Relaxed structures from a DFT study of a free-standing (110) film of 6 cation layers cut from rock salt (Fm-3m) AlN; bare

They can include metastable forms, forms that only their symmetry keeps from distorting, and reference structures, such as a clean host or a free molecule. Many lattices were held, and may come from another functional. Learned potentials proposed many of the starting structures, and made any amorphous part.

A film (6 Al and 6 N atoms), relaxed in r2SCAN+rVV10:
12
Lattice="2.8496 0 0 0 4.0299 0 0 0 21" pbc="T T F"
N 1.42 0.001 6.977
Al 1.42 2.016 7.072
Al 2.845 0.001 8.26
N 2.845 2.016 8.344
N 1.42 0.001 9.8
Al 1.42 2.016 9.839
Al 2.845 0.001 11.161
N 2.845 2.016 11.2
N 1.42 0.001 12.655
Al 1.42 2.016 12.74
Al 2.844 0.001 13.928
N 2.844 2.016 14.023
